Relaxed structures: Cmce P(010) on Pnma CsPbBr3(010)

9 cells of P(010) on 2 of CsPbBr3(010), with [201] along [001]; the film is strained by +2.3% and −1.4% in the plane and +0.5% along its normal. The learned potential PET-MAD placed the film on the substrate, for up to three pairs of terminations. DFT then relaxed up to 6 Å on each side of the interface, with the rest of the substrate held and the rest of the film rigid, and the same atoms of each slab alone.

The interface (Br48Cs16P180Pb16), relaxed in r2SCAN+rVV10:
260
Lattice="7.9385 0 0 0 16.858 0 0 0 60.48" pbc="T T F"
Br 0.334 0.029 6.615
Br 3.622 4.257 6.62
Br 0.334 8.458 6.615
Br 3.622 12.686 6.62
Cs 7.91 3.66 6.902
Cs 4.011 7.874 6.902
Cs 7.91 12.089 6.902
Cs 4.011 16.303 6.902
Br 5.485 1.664 9.221
Br 6.424 5.88 9.224
Br 5.485 10.093 9.221
Br 6.424 14.309 9.224
Pb 3.96 4.213 9.543
Pb 0.011 8.424 9.539
Pb 3.96 12.642 9.543
Pb 0.011 16.853 9.539
Br 1.503 2.573 10.012
Br 2.468 6.785 10.011
Br 1.503 11.002 10.012
Br 2.468 15.214 10.011
Cs 3.791 0.582 12.574
Br 4.482 4.184 12.574
Cs 0.179 4.796 12.574
Br 7.426 8.398 12.574
Cs 3.791 9.011 12.574
Br 4.482 12.613 12.574
Cs 0.179 13.225 12.574
Br 7.426 16.827 12.574
Br 1.507 2.561 15.105
Br 2.463 6.776 15.105
Br 1.507 10.99 15.105
Br 2.463 15.204 15.105
Pb 0 0 15.513
Pb 3.969 4.215 15.513
Pb 0 8.429 15.513
Pb 3.969 12.643 15.513
Br 5.476 1.653 15.921
Br 6.432 5.868 15.921
Br 5.476 10.083 15.921
Br 6.432 14.297 15.921
Br 0.513 0.031 18.452
Cs 7.76 3.633 18.452
Br 3.457 4.245 18.452
Cs 4.148 7.847 18.452
Br 0.513 8.46 18.452
Cs 7.76 12.062 18.452
Br 3.457 12.674 18.452
Cs 4.148 16.276 18.452
Br 5.476 1.653 20.983
Br 6.432 5.868 20.983
Br 5.476 10.083 20.983
Br 6.432 14.297 20.983
Pb 0 0 21.391
Pb 3.969 4.215 21.391
Pb 0 8.429 21.391
Pb 3.969 12.643 21.391
Br 1.507 2.561 21.8
Br 2.463 6.776 21.8
Br 1.507 10.99 21.8
Br 2.463 15.204 21.8
Cs 3.835 0.529 24.317
Cs 0.117 4.748 24.287
Cs 3.846 8.927 24.344
Br 4.354 12.664 24.344
Cs 0.123 13.16 24.343
Br 7.579 0.063 24.378
Br 4.304 4.247 24.383
Br 7.588 8.489 24.379
Br 1.629 2.562 26.705
Br 2.291 6.713 26.737
Br 1.672 10.93 26.732
Br 2.291 15.16 26.705
Br 6.269 6.098 27.085
Pb 0.006 0.16 27.242
Br 5.572 1.855 27.16
Pb 7.926 8.553 27.246
Br 5.599 10.317 27.173
Pb 3.961 12.792 27.191
Br 6.278 14.558 27.159
Pb 3.944 4.339 27.286
P 7.038 4.102 30.342
P 1.286 4.338 30.337
P 4.396 0.312 30.368
P 6.581 0.558 30.427
P 1.73 2.179 30.395
P 3.907 2.462 30.369
P 4.424 5.992 30.372
P 6.606 6.266 30.415
P 1.748 7.862 30.41
P 3.931 8.135 30.368
P 6.567 11.856 30.422
P 1.754 13.436 30.433
P 1.253 15.576 30.443
P 7.065 9.71 30.459
P 1.297 10.008 30.469
P 4.384 11.575 30.469
P 3.932 13.72 30.47
P 7.023 15.271 30.522
P 1.748 5.004 32.448
P 7.036 1.288 32.51
P 1.28 1.559 32.515
P 4.407 3.149 32.461
P 6.583 3.439 32.457
P 3.925 5.294 32.458
P 7.043 6.87 32.541
P 1.288 7.151 32.507
P 4.387 8.746 32.502
P 6.568 9.024 32.55
P 7.032 12.48 32.548
P 1.273 12.791 32.547
P 1.762 16.269 32.529
P 3.94 16.57 32.502
P 1.754 10.644 32.577
P 3.939 10.901 32.573
P 4.383 14.414 32.568
P 6.569 14.636 32.625
P 3.133 1.352 35.788
P 5.31 1.622 35.78
P 0.487 3.225 35.788
P 2.664 3.495 35.78
P 5.779 5.098 35.788
P 0.018 5.368 35.78
P 3.133 6.971 35.788
P 5.31 7.241 35.78
P 0.487 8.844 35.788
P 2.664 9.114 35.78
P 5.779 10.717 35.788
P 0.018 10.987 35.78
P 3.133 12.591 35.788
P 5.31 12.861 35.78
P 0.487 14.464 35.788
P 2.664 14.734 35.78
P 5.779 16.337 35.788
P 0.018 16.607 35.78
P 0.488 0.416 37.882
P 2.664 0.687 37.892
P 5.781 2.289 37.882
P 0.018 2.56 37.892
P 3.135 4.162 37.882
P 5.31 4.433 37.892
P 0.488 6.035 37.882
P 2.664 6.306 37.892
P 5.781 7.909 37.882
P 0.018 8.179 37.892
P 3.135 9.782 37.882
P 5.31 10.052 37.892
P 0.488 11.655 37.882
P 2.664 11.925 37.892
P 5.781 13.528 37.882
P 0.018 13.798 37.892
P 3.135 15.401 37.882
P 5.31 15.671 37.892
P 4.456 0.415 41.145
P 6.633 0.685 41.137
P 1.81 2.288 41.145
P 3.987 2.558 41.137
P 7.102 4.162 41.145
P 1.341 4.431 41.137
P 4.456 6.035 41.145
P 6.633 6.305 41.137
P 1.81 7.908 41.145
P 3.987 8.178 41.137
P 7.102 9.781 41.145
P 1.341 10.051 41.137
P 4.456 11.654 41.145
P 6.633 11.924 41.137
P 1.81 13.527 41.145
P 3.987 13.797 41.137
P 7.102 15.4 41.145
P 1.341 15.67 41.137
P 7.104 1.353 43.24
P 1.341 1.623 43.25
P 4.458 3.226 43.24
P 6.633 3.496 43.25
P 1.811 5.099 43.24
P 3.987 5.369 43.25
P 7.104 6.972 43.24
P 1.341 7.243 43.25
P 4.458 8.845 43.24
P 6.633 9.116 43.25
P 1.811 10.718 43.24
P 3.987 10.989 43.25
P 7.104 12.591 43.24
P 1.341 12.862 43.25
P 4.458 14.464 43.24
P 6.633 14.735 43.25
P 1.811 16.338 43.24
P 3.987 16.608 43.25
P 3.133 1.352 46.502
P 5.31 1.622 46.494
P 0.487 3.225 46.502
P 2.664 3.495 46.494
P 5.779 5.098 46.502
P 0.018 5.368 46.494
P 3.133 6.971 46.502
P 5.31 7.241 46.494
P 0.487 8.844 46.502
P 2.664 9.114 46.494
P 5.779 10.717 46.502
P 0.018 10.987 46.494
P 3.133 12.591 46.502
P 5.31 12.861 46.494
P 0.487 14.464 46.502
P 2.664 14.734 46.494
P 5.779 16.337 46.502
P 0.018 16.607 46.494
P 0.488 0.416 48.597
P 2.664 0.687 48.607
P 5.781 2.289 48.597
P 0.018 2.56 48.607
P 3.135 4.162 48.597
P 5.31 4.433 48.607
P 0.488 6.035 48.597
P 2.664 6.306 48.607
P 5.781 7.909 48.597
P 0.018 8.179 48.607
P 3.135 9.782 48.597
P 5.31 10.052 48.607
P 0.488 11.655 48.597
P 2.664 11.925 48.607
P 5.781 13.528 48.597
P 0.018 13.798 48.607
P 3.135 15.401 48.597
P 5.31 15.671 48.607
P 4.469 0.443 51.827
P 6.643 0.708 51.824
P 1.822 2.316 51.827
P 3.997 2.581 51.824
P 7.115 4.189 51.827
P 1.351 4.454 51.824
P 4.469 6.062 51.827
P 6.643 6.327 51.824
P 1.822 7.935 51.827
P 3.997 8.2 51.824
P 7.115 9.808 51.827
P 1.351 10.073 51.824
P 4.469 11.681 51.827
P 6.643 11.947 51.824
P 1.822 13.554 51.827
P 3.997 13.82 51.824
P 7.115 15.427 51.827
P 1.351 15.693 51.824
P 7.116 1.381 53.904
P 1.349 1.641 53.911
P 4.47 3.255 53.904
P 6.642 3.514 53.911
P 1.824 5.128 53.904
P 3.995 5.387 53.911
P 7.116 7.001 53.904
P 1.349 7.26 53.911
P 4.47 8.874 53.904
P 6.642 9.134 53.911
P 1.824 10.747 53.904
P 3.995 11.007 53.911
P 7.116 12.62 53.904
P 1.349 12.88 53.911
P 4.47 14.493 53.904
P 6.642 14.753 53.911
P 1.824 16.366 53.904
P 3.995 16.626 53.911

The strained slab of Cmce P(010) alone (P180), relaxed in r2SCAN+rVV10:
180
Lattice="7.9385 0 0 0 16.858 0 0 0 38.4" pbc="T T F"
P 4.541 0.518 7.449
P 1.895 2.39 7.449
P 7.187 4.262 7.449
P 4.542 6.134 7.447
P 1.895 8.009 7.447
P 7.187 9.883 7.449
P 4.54 11.755 7.448
P 1.895 13.628 7.449
P 7.187 15.502 7.45
P 6.718 0.789 7.455
P 4.071 2.663 7.453
P 1.426 4.535 7.453
P 6.718 6.408 7.452
P 4.071 8.279 7.452
P 1.425 10.154 7.452
P 6.717 12.028 7.453
P 4.072 13.901 7.454
P 1.425 15.774 7.454
P 7.185 1.45 9.561
P 1.427 1.729 9.555
P 4.539 3.324 9.559
P 6.719 3.6 9.555
P 1.894 5.197 9.558
P 4.074 5.475 9.554
P 7.185 7.069 9.558
P 1.427 7.348 9.554
P 4.537 8.941 9.559
P 6.718 9.22 9.554
P 1.891 10.814 9.559
P 4.071 11.092 9.553
P 7.184 12.689 9.56
P 1.426 12.965 9.555
P 4.539 14.563 9.56
P 6.719 14.84 9.555
P 1.892 16.436 9.56
P 4.073 16.715 9.556
P 3.143 1.344 12.803
P 5.321 1.614 12.795
P 0.497 3.217 12.803
P 2.674 3.487 12.795
P 5.79 5.09 12.803
P 0.028 5.36 12.795
P 3.143 6.963 12.803
P 5.321 7.233 12.795
P 0.497 8.836 12.803
P 2.674 9.106 12.795
P 5.79 10.709 12.803
P 0.028 10.979 12.795
P 3.143 12.582 12.803
P 5.321 12.852 12.795
P 0.497 14.456 12.803
P 2.674 14.726 12.795
P 5.79 16.329 12.803
P 0.028 16.599 12.795
P 0.499 0.408 14.898
P 2.675 0.679 14.907
P 5.791 2.281 14.898
P 0.028 2.552 14.907
P 3.145 4.154 14.898
P 5.321 4.425 14.907
P 0.499 6.027 14.898
P 2.675 6.298 14.907
P 5.791 7.901 14.898
P 0.028 8.171 14.907
P 3.145 9.774 14.898
P 5.321 10.044 14.907
P 0.499 11.647 14.898
P 2.675 11.917 14.907
P 5.791 13.52 14.898
P 0.028 13.79 14.907
P 3.145 15.393 14.898
P 5.321 15.663 14.907
P 4.467 0.407 18.16
P 6.644 0.677 18.152
P 1.82 2.28 18.16
P 3.997 2.55 18.152
P 7.113 4.153 18.16
P 1.351 4.423 18.152
P 4.467 6.027 18.16
P 6.644 6.297 18.152
P 1.82 7.9 18.16
P 3.997 8.17 18.152
P 7.113 9.773 18.16
P 1.351 10.043 18.152
P 4.467 11.646 18.16
P 6.644 11.916 18.152
P 1.82 13.519 18.16
P 3.997 13.789 18.152
P 7.113 15.392 18.16
P 1.351 15.662 18.152
P 7.114 1.345 20.255
P 1.351 1.615 20.265
P 4.468 3.218 20.255
P 6.644 3.488 20.265
P 1.822 5.091 20.255
P 3.998 5.361 20.265
P 7.114 6.964 20.255
P 1.351 7.234 20.265
P 4.468 8.837 20.255
P 6.644 9.108 20.265
P 1.822 10.71 20.255
P 3.998 10.981 20.265
P 7.114 12.583 20.255
P 1.351 12.854 20.265
P 4.468 14.456 20.255
P 6.644 14.727 20.265
P 1.822 16.329 20.255
P 3.998 16.6 20.265
P 3.143 1.344 23.518
P 5.321 1.614 23.509
P 0.497 3.217 23.518
P 2.674 3.487 23.509
P 5.79 5.09 23.518
P 0.028 5.36 23.509
P 3.143 6.963 23.518
P 5.321 7.233 23.509
P 0.497 8.836 23.518
P 2.674 9.106 23.509
P 5.79 10.709 23.518
P 0.028 10.979 23.509
P 3.143 12.582 23.518
P 5.321 12.852 23.509
P 0.497 14.456 23.518
P 2.674 14.726 23.509
P 5.79 16.329 23.518
P 0.028 16.599 23.509
P 0.499 0.408 25.612
P 2.675 0.679 25.622
P 5.791 2.281 25.612
P 0.028 2.552 25.622
P 3.145 4.154 25.612
P 5.321 4.425 25.622
P 0.499 6.027 25.612
P 2.675 6.298 25.622
P 5.791 7.901 25.612
P 0.028 8.171 25.622
P 3.145 9.774 25.612
P 5.321 10.044 25.622
P 0.499 11.647 25.612
P 2.675 11.917 25.622
P 5.791 13.52 25.612
P 0.028 13.79 25.622
P 3.145 15.393 25.612
P 5.321 15.663 25.622
P 4.479 0.434 28.842
P 6.653 0.7 28.84
P 1.833 2.307 28.842
P 4.007 2.573 28.84
P 7.125 4.181 28.842
P 1.361 4.446 28.84
P 4.479 6.054 28.842
P 6.653 6.319 28.84
P 1.833 7.927 28.842
P 4.007 8.192 28.84
P 7.125 9.8 28.842
P 1.361 10.065 28.84
P 4.479 11.673 28.842
P 6.653 11.938 28.84
P 1.833 13.546 28.842
P 4.007 13.812 28.84
P 7.125 15.419 28.842
P 1.361 15.685 28.84
P 7.127 1.373 30.919
P 1.36 1.633 30.926
P 4.481 3.247 30.919
P 6.652 3.506 30.926
P 1.834 5.12 30.919
P 4.006 5.379 30.926
P 7.127 6.993 30.919
P 1.36 7.252 30.926
P 4.481 8.866 30.919
P 6.652 9.126 30.926
P 1.834 10.739 30.919
P 4.006 10.999 30.926
P 7.127 12.612 30.919
P 1.36 12.872 30.926
P 4.481 14.485 30.919
P 6.652 14.745 30.926
P 1.834 16.358 30.919
P 4.006 16.618 30.926

The interface (Br48Cs16P180Pb16), relaxed in r2SCAN+rVV10:
260
Lattice="7.9385 0 0 0 16.858 0 0 0 61.44" pbc="T T F"
Br 1.505 2.503 6.895
Br 2.477 6.724 6.895
Br 1.505 10.932 6.895
Br 2.477 15.153 6.895
Pb 3.928 4.142 7.117
Pb 0.044 8.354 7.117
Pb 3.928 12.571 7.117
Pb 0.044 16.783 7.117
Br 5.606 1.722 7.676
Br 6.309 5.936 7.683
Br 5.606 10.151 7.676
Br 6.309 14.365 7.683
Br 0.515 0.004 9.943
Br 3.457 4.221 9.947
Br 0.515 8.433 9.943
Br 3.457 12.65 9.947
Cs 7.768 3.653 9.994
Cs 4.153 7.87 9.993
Cs 7.768 12.082 9.994
Cs 4.153 16.299 9.993
Br 5.476 1.653 12.54
Br 6.432 5.868 12.54
Br 5.476 10.083 12.54
Br 6.432 14.297 12.54
Pb 0 0 12.948
Pb 3.969 4.215 12.948
Pb 0 8.429 12.948
Pb 3.969 12.643 12.948
Br 1.507 2.561 13.356
Br 2.463 6.776 13.356
Br 1.507 10.99 13.356
Br 2.463 15.204 13.356
Cs 3.791 0.582 15.887
Br 4.482 4.184 15.887
Cs 0.179 4.796 15.887
Br 7.426 8.398 15.887
Cs 3.791 9.011 15.887
Br 4.482 12.613 15.887
Cs 0.179 13.225 15.887
Br 7.426 16.827 15.887
Br 1.507 2.561 18.418
Br 2.463 6.776 18.418
Br 1.507 10.99 18.418
Br 2.463 15.204 18.418
Pb 0 0 18.826
Pb 3.969 4.215 18.826
Pb 0 8.429 18.826
Pb 3.969 12.643 18.826
Br 5.476 1.653 19.235
Br 6.432 5.868 19.235
Br 5.476 10.083 19.235
Br 6.432 14.297 19.235
Br 0.513 0.031 21.765
Cs 7.76 3.633 21.765
Br 3.457 4.245 21.765
Cs 4.148 7.847 21.765
Br 0.513 8.46 21.765
Cs 7.76 12.062 21.765
Br 3.457 12.674 21.765
Cs 4.148 16.276 21.765
Br 5.502 1.667 24.337
Br 6.426 5.869 24.334
Br 5.465 10.079 24.341
Br 6.425 14.307 24.336
Pb 0.009 0.011 24.785
Pb 3.979 4.228 24.757
Pb 7.912 8.436 24.774
Pb 3.983 12.647 24.809
Br 1.536 2.546 25.096
Br 2.411 6.732 25.055
Br 1.532 10.957 25.106
Br 2.472 15.206 25.157
Cs 3.857 8.889 27.444
Cs 0.102 13.241 27.398
Cs 3.938 0.637 27.47
Cs 0.069 4.729 27.48
Br 7.603 0.03 27.703
Br 4.296 4.258 27.705
Br 7.564 8.336 27.704
Br 4.342 12.533 27.708
P 2.099 1.159 31.035
P 5.224 2.779 31.023
P 7.406 3.025 31.022
P 2.595 4.671 31.007
P 4.781 4.942 31.011
P 7.886 6.566 31.024
P 2.13 6.821 31.02
P 7.859 0.874 31.08
P 5.259 8.442 31.057
P 7.438 8.724 31.068
P 2.605 10.309 31.052
P 4.785 10.586 31.084
P 7.885 12.153 31.108
P 2.12 12.45 31.074
P 5.231 14.008 31.086
P 7.406 14.295 31.097
P 2.585 15.876 31.073
P 4.763 16.153 31.07
P 2.586 1.858 33.126
P 4.764 2.139 33.136
P 7.888 3.731 33.111
P 2.128 4.007 33.112
P 5.236 5.582 33.131
P 7.414 5.875 33.122
P 2.597 7.474 33.127
P 4.777 7.733 33.143
P 7.414 0.265 33.204
P 7.889 9.323 33.194
P 2.129 9.621 33.153
P 5.233 11.22 33.199
P 7.416 11.474 33.204
P 2.589 13.091 33.186
P 4.77 13.372 33.201
P 7.878 14.973 33.195
P 2.12 15.24 33.185
P 5.234 16.849 33.167
P 1.299 0.02 36.425
P 3.476 0.29 36.416
P 6.591 1.893 36.425
P 0.83 2.163 36.416
P 3.945 3.766 36.425
P 6.122 4.036 36.416
P 1.299 5.639 36.425
P 3.476 5.909 36.416
P 6.591 7.513 36.425
P 0.83 7.782 36.416
P 3.945 9.386 36.425
P 6.122 9.656 36.416
P 1.299 11.259 36.425
P 3.476 11.529 36.416
P 6.591 13.132 36.425
P 0.83 13.402 36.416
P 3.945 15.005 36.425
P 6.122 15.275 36.416
P 3.946 0.958 38.519
P 6.122 1.228 38.529
P 1.3 2.831 38.519
P 3.476 3.101 38.529
P 6.593 4.704 38.519
P 0.83 4.974 38.529
P 3.946 6.577 38.519
P 6.122 6.847 38.529
P 1.3 8.45 38.519
P 3.476 8.72 38.529
P 6.593 10.323 38.519
P 0.83 10.594 38.529
P 3.946 12.196 38.519
P 6.122 12.467 38.529
P 1.3 14.069 38.519
P 3.476 14.34 38.529
P 6.593 15.942 38.519
P 0.83 16.213 38.529
P 7.914 0.957 41.782
P 2.153 1.227 41.774
P 5.268 2.83 41.782
P 7.445 3.1 41.774
P 2.622 4.703 41.782
P 4.799 4.973 41.774
P 7.914 6.576 41.782
P 2.153 6.846 41.774
P 5.268 8.449 41.782
P 7.445 8.719 41.774
P 2.622 10.322 41.782
P 4.799 10.592 41.774
P 7.914 12.195 41.782
P 2.153 12.465 41.774
P 5.268 14.068 41.782
P 7.445 14.338 41.774
P 2.622 15.941 41.782
P 4.799 16.212 41.774
P 5.269 0.021 43.876
P 7.445 0.291 43.886
P 2.623 1.894 43.876
P 4.799 2.165 43.886
P 7.915 3.767 43.876
P 2.153 4.038 43.886
P 5.269 5.64 43.876
P 7.445 5.911 43.886
P 2.623 7.513 43.876
P 4.799 7.784 43.886
P 7.915 9.386 43.876
P 2.153 9.657 43.886
P 5.269 11.26 43.876
P 7.445 11.53 43.886
P 2.623 13.133 43.876
P 4.799 13.403 43.886
P 7.915 15.006 43.876
P 2.153 15.276 43.886
P 1.299 0.02 47.139
P 3.476 0.29 47.131
P 6.591 1.893 47.139
P 0.83 2.163 47.131
P 3.945 3.766 47.139
P 6.122 4.036 47.131
P 1.299 5.639 47.139
P 3.476 5.909 47.131
P 6.591 7.513 47.139
P 0.83 7.782 47.131
P 3.945 9.386 47.139
P 6.122 9.656 47.131
P 1.299 11.259 47.139
P 3.476 11.529 47.131
P 6.591 13.132 47.139
P 0.83 13.402 47.131
P 3.945 15.005 47.139
P 6.122 15.275 47.131
P 3.946 0.958 49.234
P 6.122 1.228 49.244
P 1.3 2.831 49.234
P 3.476 3.101 49.244
P 6.593 4.704 49.234
P 0.83 4.974 49.244
P 3.946 6.577 49.234
P 6.122 6.847 49.244
P 1.3 8.45 49.234
P 3.476 8.72 49.244
P 6.593 10.323 49.234
P 0.83 10.594 49.244
P 3.946 12.196 49.234
P 6.122 12.467 49.244
P 1.3 14.069 49.234
P 3.476 14.34 49.244
P 6.593 15.942 49.234
P 0.83 16.213 49.244
P 7.927 0.984 52.463
P 2.163 1.249 52.461
P 5.28 2.857 52.463
P 7.455 3.122 52.461
P 2.634 4.73 52.463
P 4.809 4.995 52.461
P 7.927 6.603 52.463
P 2.163 6.869 52.461
P 5.28 8.476 52.463
P 7.455 8.742 52.461
P 2.634 10.349 52.463
P 4.809 10.615 52.461
P 7.927 12.223 52.463
P 2.163 12.488 52.461
P 5.28 14.096 52.463
P 7.455 14.361 52.461
P 2.634 15.969 52.463
P 4.809 16.234 52.461
P 5.282 0.05 54.541
P 7.454 0.309 54.547
P 2.636 1.923 54.541
P 4.807 2.183 54.547
P 7.928 3.796 54.541
P 2.161 4.056 54.547
P 5.282 5.669 54.541
P 7.454 5.929 54.547
P 2.636 7.542 54.541
P 4.807 7.802 54.547
P 7.928 9.415 54.541
P 2.161 9.675 54.547
P 5.282 11.288 54.541
P 7.454 11.548 54.547
P 2.636 13.162 54.541
P 4.807 13.421 54.547
P 7.928 15.035 54.541
P 2.161 15.294 54.547
